Relaxed surfaces of Al2BeS3Se (Pnma)

Miller indices refer to the conventional cell with roughly a = 6.0 Å, b = 7.2 Å, c = 12.3 Å. A slab's termination, or an adsorbate's site, needn't be the most stable one. Unless it was free, the lattice is the bulk crystal's, which may come from another functional.

A (100) slab (16 Al, 8 Be, 24 S and 8 Se atoms), relaxed in r2SCAN+rVV10:
56
Lattice="7.3932 0 0 0 12.3832 0 0 0 27.5264" pbc="T T F"
Se 1.848 11.046 6.803
S 5.545 10.541 6.932
Be 1.848 0.703 7.551
Al 3.894 11.437 8.029
Al 7.196 11.437 8.029
S 0.032 1.386 8.068
S 3.665 1.386 8.068
Se 1.848 8.109 9.812
Al 3.794 1.046 10.315
Al 7.296 1.046 10.315
S 5.545 8.246 10.251
S 3.746 11.163 10.287
S 7.344 11.163 10.287
Be 5.545 10.28 10.913
Be 1.848 4.103 11.014
S 0.029 4.952 11.029
S 3.667 4.952 11.029
Al 0.071 7.28 11.049
Al 3.625 7.28 11.049
S 1.848 1.994 11.312
Se 5.545 2.047 11.401
Se 1.848 10.413 13.048
Al 3.801 5.164 13.315
Al 7.289 5.164 13.315
S 3.711 7.425 13.332
S 7.378 7.425 13.332
S 5.545 10.355 13.305
Be 1.848 2.023 13.602
Be 5.545 8.215 13.924
S 0.015 1.233 14.195
S 3.682 1.233 14.195
S 1.848 4.163 14.221
Al 0.104 11.356 14.211
Al 3.592 11.356 14.211
Se 5.545 4.221 14.478
Se 1.848 8.239 16.126
S 5.545 8.185 16.214
Al 3.768 1.089 16.478
Al 7.322 1.089 16.478
Be 5.545 10.294 16.512
S 3.726 11.144 16.497
S 7.364 11.144 16.497
Be 1.848 4.088 16.614
S 0.049 4.972 17.239
S 3.647 4.972 17.239
Al 0.097 7.238 17.212
Al 3.599 7.238 17.212
S 1.848 2.055 17.276
Se 5.545 1.918 17.715
Al 0.197 5.246 19.497
Al 3.499 5.246 19.497
S 3.729 7.578 19.458
S 7.361 7.578 19.458
Be 5.545 6.895 19.975
S 1.848 4.35 20.594
Se 5.545 4.855 20.724

A (010) slab (16 Al, 8 Be, 24 S and 8 Se atoms), relaxed in r2SCAN+rVV10:
56
Lattice="6.1097 0 0 0 12.3832 0 0 0 28.5932" pbc="T T F"
S 1.068 2.082 6.978
S 4.123 4.11 6.978
Be 5.223 2.483 7.523
Be 2.168 3.708 7.523
Se 4.846 7.924 8.403
Se 1.791 10.651 8.403
Al 1.948 0.588 8.477
S 4.219 1.043 8.494
S 1.164 5.149 8.494
Al 5.003 5.604 8.477
Al 5.009 0.742 10.597
S 1.16 1.035 10.584
S 4.215 5.156 10.584
Al 1.954 5.449 10.597
Al 4.133 7.469 10.564
Al 1.078 11.105 10.564
S 1.874 7.719 10.746
S 4.929 10.855 10.746
Se 3.984 1.959 12.267
Se 0.929 4.232 12.267
S 5.088 8.235 12.59
Be 1.265 8.311 12.607
S 2.033 10.34 12.59
Be 4.319 10.263 12.607
Al 5.016 1.029 14.101
Al 1.961 5.162 14.101
S 1.17 1.221 14.24
S 4.225 4.971 14.24
S 1.885 7.412 14.353
S 4.939 11.162 14.353
Al 4.149 7.221 14.492
Al 1.094 11.354 14.492
S 4.076 2.044 16.003
Be 1.79 2.12 15.986
S 1.021 4.148 16.003
Be 4.845 4.072 15.986
Se 5.181 8.151 16.326
Se 2.126 10.424 16.326
S 1.181 1.528 17.848
S 4.236 4.664 17.848
Al 5.032 1.278 18.029
Al 1.977 4.914 18.029
Al 4.156 6.934 17.996
S 1.895 7.227 18.009
S 4.95 11.348 18.009
Al 1.101 11.641 17.996
Al 1.107 6.78 20.116
S 4.946 7.235 20.099
S 1.891 11.34 20.099
Al 4.162 11.795 20.116
Se 4.319 1.733 20.19
Se 1.264 4.459 20.19
Be 3.942 8.675 21.07
Be 0.887 9.9 21.07
S 1.987 8.273 21.616
S 5.042 10.302 21.616

A (101) slab (16 Al, 8 Be, 24 S and 8 Se atoms), relaxed in r2SCAN+rVV10:
56
Lattice="7.3932 0 0 0 13.8084 0 0 0 25.1676" pbc="T T F"
Se 1.848 7.456 6.914
S 5.545 7.679 7.07
Be 1.848 1.798 8.075
S 0.02 0.974 8.23
S 3.677 0.974 8.23
Al 3.703 7.909 8.238
Al 7.387 7.909 8.238
Se 1.848 3.952 8.462
S 5.545 4.293 9.01
S 0.045 10.029 9.287
S 3.652 10.029 9.287
Al 3.803 2.954 9.422
Al 7.287 2.954 9.422
Be 1.848 10.763 9.626
Al 3.792 0.077 10.339
Al 7.298 0.077 10.339
S 3.72 6.789 10.305
S 7.37 6.789 10.305
Be 5.545 5.852 10.523
Se 5.545 12.479 10.75
S 1.848 12.609 10.764
Al 3.793 8.84 11.229
Al 7.297 8.84 11.229
S 3.723 2.05 11.481
S 7.367 2.05 11.481
Be 5.545 2.548 12.389
Se 1.848 4.851 12.495
S 1.848 9.372 12.495
S 5.545 4.728 12.673
Se 5.545 9.249 12.673
Be 1.848 11.552 12.779
S 0.026 12.05 13.687
S 3.67 12.05 13.687
Al 0.096 5.26 13.938
Al 3.601 5.26 13.938
S 5.545 1.491 14.404
Se 1.848 1.621 14.418
Be 1.848 8.248 14.645
Al 0.095 0.215 14.828
Al 3.601 0.215 14.828
S 0.023 7.311 14.863
S 3.673 7.311 14.863
Be 5.545 3.337 15.542
Al 0.107 11.146 15.745
Al 3.59 11.146 15.745
S 3.742 4.071 15.881
S 7.348 4.071 15.881
S 1.848 9.807 16.158
Se 5.545 10.148 16.705
Al 0.006 6.191 16.93
Al 3.69 6.191 16.93
S 3.716 13.126 16.937
S 7.373 13.126 16.937
Be 5.545 12.303 17.093
S 1.848 6.421 18.098
Se 5.545 6.644 18.253
